Relaxed structures: amorphous Mg54Si37Sc9 oxide

A learned potential made each cell by melting and quenching, and set its density. DFT then relaxed only the atoms.

A cell of the glass (Mg18O48Sc4Si12), relaxed in r2SCAN:
82
Lattice="9.9829 0 0 0 9.9829 0 0 0 9.9829" pbc="T T T"
O 3.342 7.682 0.391
Mg 7.124 7.863 0.467
O 0.259 5.948 0.584
O 9.612 3.042 0.767
O 3.024 3.952 0.838
Sc 2.587 9.658 0.752
O 0.77 0.606 1.021
O 9.049 8.176 1.169
O 3.635 1.319 1.278
O 7.86 1.297 1.471
O 7.486 4.033 1.556
O 6.243 6.336 1.606
O 5.845 8.917 1.657
Si 9.793 6.885 1.812
Si 8.457 2.729 1.916
Mg 4.491 7.289 1.993
Si 3.099 4.232 2.402
Si 7.227 5.408 2.418
Mg 9.027 9.785 2.389
O 8.694 6.089 2.75
O 2.858 9.243 2.847
O 3.596 5.75 2.867
O 1.002 7.293 2.904
Sc 3.902 1.286 3.178
O 4.253 3.323 3.184
O 1.701 4.139 3.242
Si 6.167 9.049 3.24
O 8.919 2.798 3.457
Si 1.575 8.706 3.688
O 7.684 8.685 3.66
O 5.703 0.544 3.821
O 0.374 9.722 3.844
O 6.778 5.107 3.961
O 5.183 7.922 3.961
Mg 4.889 4.892 4.216
Mg 0.847 2.729 4.293
Mg 2.085 5.887 4.342
O 2.566 1.683 4.704
Mg 7.784 6.974 4.843
Mg 7.954 3.751 5.022
O 2.124 8.01 5.108
O 4 5.887 5.598
Mg 6.048 1.022 5.68
Sc 4.237 7.821 5.718
O 8.783 5.477 5.772
O 1.476 5.037 6.003
O 6.446 2.893 6.082
O 9.687 3.108 6.054
O 4.167 0.19 6.287
Si 2.825 1.28 6.288
O 7.694 0.343 6.526
O 6.666 7.763 6.468
Si 0.006 4.688 6.563
O 1.391 0.603 6.708
Mg 1.043 8.693 6.78
Mg 9.516 1.367 6.993
Mg 3.304 4.629 7.004
O 3.247 2.611 7.12
O 9.146 8.305 7.327
Si 7.63 8.876 7.276
Si 6.172 3.162 7.701
O 5.32 4.533 7.803
Mg 6.073 6.358 7.939
O 4.3 7.662 7.907
O 9.929 4.955 8.172
Mg 4.838 9.71 8.228
O 1.574 7.807 8.41
O 5.505 1.809 8.462
O 7.543 3.2 8.554
O 2.837 5.564 8.668
O 6.837 9.208 8.721
Mg 9.668 6.98 8.783
O 9.265 1.11 8.887
Si 2.994 7.149 8.863
O 3.208 0.314 9.003
O 7.658 6.451 9.118
O 1.503 2.571 9.192
Mg 7.359 1.244 9.397
Sc 3.513 2.243 9.418
Mg 8.402 4.631 9.503
Mg 1.46 4.563 9.703
Si 0.339 1.737 9.925

A cell of the glass (Mg18O47Sc2Si13), relaxed in r2SCAN:
80
Lattice="9.9192 0 0 0 9.9192 0 0 0 9.9192" pbc="T T T"
O 2.51 6.089 0.134
O 7.556 1.191 0.321
O 4.378 7.835 0.297
O 2.132 8.873 0.583
Mg 3.949 9.85 0.63
O 9.895 5.794 0.688
Mg 6.062 2.425 0.757
O 6.652 8.661 1.177
O 9.096 9.163 1.182
O 0.25 1.8 1.306
O 5.02 4.04 1.288
Si 1.487 5.517 1.292
O 1.809 3.92 1.423
Si 7.68 9.917 1.43
Sc 8.273 7.212 1.483
O 4.819 1.242 1.71
O 6.588 6.147 1.823
Mg 0.92 9.812 1.768
Mg 5.063 7.424 2.228
Si 0.99 2.794 2.326
Mg 3.804 2.756 2.39
Si 5.882 4.84 2.487
O 1.767 6.164 2.689
O 7.415 0.577 2.939
O 2.124 1.95 3.075
O 6.877 3.735 3.072
O 4.096 8.77 3.232
O 4.679 5.612 3.281
O 8.773 7.645 3.34
O 9.914 3.592 3.368
O 1.423 9.071 3.487
Mg 5.261 0.514 3.609
Mg 0.711 7.278 3.803
O 4.513 2.44 4.232
Mg 8.037 2.638 4.312
Si 2.831 8.812 4.29
Sc 8.194 9.202 4.439
Mg 3.222 5.589 4.545
Si 0.453 4.309 4.866
O 2.03 4.014 5.003
O 0.24 5.913 5.077
O 2.489 7.384 5.079
O 6.215 9.468 5.132
O 9.089 0.931 5.16
Mg 2.545 1.989 5.178
O 3.151 0.045 5.359
Si 5.127 2.966 5.633
O 9.173 3.699 5.739
O 6.66 2.577 5.833
O 4.748 4.576 5.919
O 7.904 7.875 6.004
O 5.4 7.065 6.109
Mg 8.617 6.082 6.236
Si 6.375 8.359 6.305
Si 9.881 0.767 6.597
O 1.336 1.592 6.726
O 4.114 2.217 6.679
Mg 1.224 7.29 6.841
O 0.468 9.143 6.799
O 7.111 5.139 6.894
Si 5.592 5.631 6.877
Mg 7.927 3.348 7.197
Mg 2.486 9.803 7.258
O 8.778 1.357 7.748
O 9.897 6.07 7.817
O 6.279 8.886 7.841
O 2.614 7.878 8.076
Mg 6.961 0.715 8.308
Si 4.171 2.103 8.327
O 5.09 5.836 8.391
O 3.696 0.598 8.694
O 5.782 2.262 8.683
O 3.302 3.209 9.034
O 8.728 3.967 9.016
Si 9.073 5.561 9.099
Mg 6.089 7.441 9.249
O 7.874 6.596 9.415
Mg 9.25 2.148 9.556
Mg 4.052 4.8 9.622
Si 2.837 7.699 9.642

A cell of the glass (Mg18O48Sc4Si12), relaxed in r2SCAN:
82
Lattice="9.9829 0 0 0 9.9829 0 0 0 9.9829" pbc="T T T"
O 1.567 1.071 0.167
Sc 8.941 3.829 0.178
O 6.666 9.523 0.247
O 5.23 1.929 0.275
O 3.982 9.656 0.338
O 6.936 4.714 0.42
O 1.352 7.368 0.522
O 4.839 7.166 0.572
O 8.607 7.551 0.902
O 0.026 5.353 1.321
Si 0.054 6.963 1.395
Sc 6.621 7.672 1.459
Mg 7.857 1.548 1.607
O 4.598 4.331 1.627
Mg 3.555 6.008 1.655
O 9.179 0.023 1.808
O 9.412 2.767 1.806
Mg 0.718 1.326 1.88
Si 6.232 4.527 1.861
Mg 4.668 2.405 2.102
Mg 4.073 9.218 2.25
O 6.575 3.057 2.582
O 6.578 5.904 2.664
Mg 0.524 4.047 2.849
O 3.133 7.654 2.758
O 5.893 8.876 2.892
O 0.4 7.475 2.987
O 3.955 0.962 3.121
O 1.9 2.583 3.244
O 2.069 5.435 3.276
O 1.446 0.11 3.399
Si 1.916 7.05 3.592
Sc 9.52 9.368 3.769
Si 2.535 1.232 3.89
O 7.654 0.623 4.022
O 8.899 4.175 4.09
O 7.912 8.028 4.239
Si 6.771 9.217 4.237
Mg 7.558 5.96 4.426
Mg 7.299 2.715 4.497
O 2.02 7.136 5.196
O 6.279 4.723 5.263
Mg 2.403 5.172 5.279
O 2.913 1.172 5.476
O 5.896 9.216 5.594
Si 9.354 4.118 5.652
O 0.964 3.977 5.847
O 5.795 2.275 5.878
O 0.279 9.464 5.916
O 3.754 4.056 6.039
O 8.898 5.693 6.006
Mg 4.712 0.682 6.199
Si 5.351 3.842 6.217
O 8.441 2.944 6.293
Mg 2.285 2.678 6.511
Mg 1.561 8.008 6.923
Si 9.865 0.167 7.323
Mg 6.629 8.652 7.409
O 8.25 0.269 7.542
Si 9.129 6.251 7.55
O 0.73 1.595 7.624
O 0.725 6.444 7.728
Sc 7.267 2.054 7.762
O 5.791 3.903 7.833
O 8.089 7.423 7.844
O 5.518 0.416 8.071
O 5.501 6.952 8.065
O 3.077 7.958 8.341
O 3.003 2.503 8.356
O 8.662 4.994 8.457
O 0.424 9.18 8.52
Mg 6.765 5.529 8.561
Si 1.543 2.18 8.993
Si 4.189 6.964 9
Mg 4.401 3.583 9.278
O 3.44 5.496 9.331
Mg 1.449 5.575 9.311
O 0.929 3.615 9.42
O 8.019 2.133 9.56
Si 5.303 0.384 9.711
Mg 2.11 9.112 9.677
Mg 8.748 9.314 9.849

A cell of the glass (Mg18O47Sc2Si13), relaxed in r2SCAN:
80
Lattice="9.9192 0 0 0 9.9192 0 0 0 9.9192" pbc="T T T"
O 5.31 6.513 0.114
O 3.833 4.385 0.427
Si 5.338 0.964 0.545
O 1.79 8.29 0.613
Mg 7.762 2.727 0.734
Mg 1.997 3.35 0.756
Si 9.506 5.638 0.761
O 8.166 4.728 0.9
O 4.535 9.638 1.192
Mg 2.441 0.212 1.317
Si 4.643 5.649 1.294
Si 8.026 8.123 1.404
O 0.802 4.843 1.515
O 6.058 1.98 1.572
O 9.295 7.046 1.667
O 8.501 9.588 1.936
O 2.651 2.187 2.232
O 3.683 6.538 2.308
O 6.773 7.674 2.33
O 5.684 4.973 2.359
Mg 1.668 7.366 2.363
O 8.804 2.21 2.473
Mg 4.882 8.337 2.624
Mg 5.359 3.161 2.991
Mg 9.706 3.874 3.024
O 2.458 9.109 3.036
Si 8.656 0.741 3.185
Mg 7.207 6.108 3.505
Si 2.524 2.531 3.802
O 7.251 0.785 4.121
O 8.983 5.367 4.113
O 9.774 0.256 4.244
O 1.067 3.025 4.231
O 3.636 3.712 4.156
Mg 3.396 5.687 4.199
O 1.546 6.341 4.152
O 4.588 8.98 4.485
Si 3.056 9.548 4.469
O 3.057 1.264 4.687
O 6.214 3.209 4.742
Si 0.234 6.007 5.102
O 6.667 7.168 5.069
Si 7.01 1.93 5.335
Mg 6.343 9.177 5.605
O 2.24 8.942 5.73
O 4.652 5.721 5.927
O 9.677 7.332 5.933
Mg 0.23 2.969 6.002
Mg 4.69 3.691 5.956
O 8.356 2.29 6.12
Sc 0.174 9.415 6.091
O 0.634 4.891 6.24
O 6.054 1.147 6.389
Si 5.966 6.626 6.412
Mg 3.427 7.928 6.928
O 8.137 9.273 6.892
O 5.363 7.978 7.174
O 0.932 1.54 7.282
O 7.067 6.086 7.489
O 3.85 3.313 7.705
Mg 7.511 1.016 7.855
Sc 8.696 7.596 7.883
Mg 1.196 5.302 8.047
Mg 2.882 1.266 8.15
O 2.353 6.858 8.212
O 0.481 8.722 8.187
O 3.114 9.261 8.434
Si 0.453 2.047 8.804
O 1.015 3.584 8.924
Si 1.87 8.266 8.93
O 8.798 1.918 9.119
Si 4.59 3.414 9.145
O 9.637 6.079 9.127
O 6.158 3.668 9.172
Mg 5.621 8.36 9.194
O 6.263 0.375 9.294
Mg 6.925 5.465 9.35
O 4.174 1.897 9.693
O 7.639 7.938 9.742
O 1.514 1.348 9.833

A cell of the glass (Mg18O48Sc4Si12), relaxed in r2SCAN:
82
Lattice="9.9829 0 0 0 9.9829 0 0 0 9.9829" pbc="T T T"
Mg 8.993 7.074 0.045
O 5.312 1.558 0.234
Mg 8.701 2.257 0.202
O 8.096 5.339 0.293
O 0.657 2.939 0.544
Mg 6.16 9.47 0.513
Mg 4.251 6.028 0.572
Si 0.881 8.768 1.003
Mg 1.644 1.23 1.334
O 2.648 5.119 1.42
O 4.986 7.741 1.421
O 2.382 9.235 1.387
O 9.962 0.089 1.52
O 0.422 7.315 1.531
O 7.523 8.252 1.512
Si 5.946 2.131 1.624
O 7.455 2.759 1.639
Mg 8.01 4.62 2.168
Si 6.345 7.436 2.324
O 6.212 0.63 2.353
O 4.966 3.156 2.406
Mg 8.263 9.914 2.455
Mg 3.047 3.658 2.645
O 6.587 5.9 2.631
Mg 1.352 6.016 2.728
Mg 3.593 8.483 2.721
O 2.239 1.899 3.019
O 9.668 5.12 3.229
O 2.765 7.092 3.749
O 6.01 8.225 3.746
O 3.797 0.004 4.035
Mg 5.789 3.932 4.075
Sc 5.791 0.257 4.291
O 7.991 0.412 4.344
Si 2.526 0.986 4.303
O 7.681 3.941 4.317
O 2.429 4.602 4.289
Si 8.896 4.94 4.638
O 4.839 5.57 4.671
O 1.278 9.965 4.667
Si 3.265 5.932 4.765
O 5.3 2.175 4.971
Mg 6.324 6.747 5.035
O 8.235 6.366 5.158
O 2.741 1.972 5.613
Si 8.085 0.436 5.93
O 9.819 4.468 5.95
Si 0.96 9.218 6.066
Si 4.259 2.391 6.202
O 0.538 7.673 6.169
Mg 1.932 4.141 6.251
O 2.818 6.147 6.335
O 6.846 9.369 6.343
O 9.516 9.938 6.57
O 7.647 1.753 6.714
O 4.115 3.867 6.738
O 5.677 7.124 6.894
Sc 9.022 6.479 7.03
O 2.179 9.318 7.14
Mg 8.673 3.327 7.23
O 4.643 1.327 7.344
O 7.702 5.104 7.624
Mg 4.449 5.633 7.599
Si 6.436 8.328 7.619
Sc 1.843 7.32 7.865
O 1.729 3.74 8.206
O 7.919 7.929 8.235
Mg 3.484 0.205 8.382
O 9.793 1.931 8.366
Sc 6.362 1.485 8.466
O 0.319 6.184 8.578
O 5.483 9.173 8.645
Mg 9.282 9.922 8.607
Si 1.196 2.474 9.026
O 7.351 3.158 8.983
O 3.131 6.41 8.993
Si 7.112 4.782 9.11
O 5.578 5.229 9.291
O 2.258 1.314 9.39
O 0.568 8.676 9.373
O 7.731 0.521 9.618
Mg 1.66 5.101 9.685

A cell of the glass (Mg19O48Sc2Si13), relaxed in r2SCAN:
82
Lattice="9.9892 0 0 0 9.9892 0 0 0 9.9892" pbc="T T T"
O 0.083 1.58 0.116
Mg 5.738 3.016 0.418
O 7.723 3.656 0.394
Si 2.536 6.213 0.492
Mg 5.388 8.111 0.505
O 3.919 6.865 0.984
O 1.324 7.183 0.992
O 2.419 4.717 1.101
O 3.829 0.152 1.299
O 6.963 9.107 1.251
Mg 0.315 9.942 1.277
Mg 8.997 2.596 1.395
O 8.837 6.409 1.45
Mg 7.153 5.257 1.453
O 6.168 1.623 1.97
O 5.583 4.274 1.999
Si 7.14 0.388 2.247
Si 0.262 6.896 2.189
O 8.71 0.818 2.271
Mg 7.863 7.871 2.535
O 1.513 0.647 2.608
Mg 4.505 5.782 2.557
O 9.824 8.426 2.634
Si 3.117 0.795 2.652
O 3.51 2.371 2.721
O 6.192 6.819 2.876
O 9.868 3.346 3.018
Sc 1.944 3.875 2.975
O 0.898 5.92 3.297
Sc 5.556 3.001 3.456
O 6.963 9.604 3.729
O 3.674 9.936 3.941
Mg 0.069 0.066 3.981
O 3.544 4.839 3.998
O 7.452 2.771 4.192
O 8.313 6.747 4.246
Si 9.045 3.036 4.412
Si 6.724 6.504 4.417
O 6.123 5.119 4.834
O 2.08 3.127 4.973
Mg 9.915 5.898 5.019
O 9.651 1.703 5.134
Si 7.089 9.168 5.294
O 4.818 2.922 5.437
Si 3.482 3.88 5.351
O 1.421 9.606 5.38
Si 3.056 9.614 5.44
O 9.078 4.237 5.505
O 6.325 7.735 5.464
O 8.654 9.253 5.698
O 3.574 8.21 6.023
Mg 7.064 4.014 6.067
Mg 1.464 1.74 6.206
O 6.315 0.064 6.406
O 3.424 0.811 6.489
O 1.036 6.613 6.557
Mg 8.428 1.111 6.671
O 3.344 4.596 6.776
Mg 0.271 8.776 6.825
Mg 3.202 6.512 6.899
Mg 5.272 1.675 6.97
Mg 5.104 8.574 7.206
O 7.269 2.5 7.353
O 0.152 0.64 7.631
O 7.137 5.256 7.727
O 4.917 6.777 7.862
O 1.667 2.636 8.111
Si 0.68 6.343 8.135
Mg 8.263 3.799 8.519
O 9.847 7.72 8.507
Mg 3.273 3.681 8.587
Si 5.845 5.707 8.604
O 9.727 5.168 8.664
Si 1.015 1.354 8.82
O 2.221 6.202 8.821
O 4.715 9.293 9.023
O 4.362 1.916 9.198
O 5.002 4.448 9.16
O 2.172 0.291 9.338
Mg 8.49 6.605 9.424
Si 3.786 0.454 9.664
O 6.576 6.525 9.887
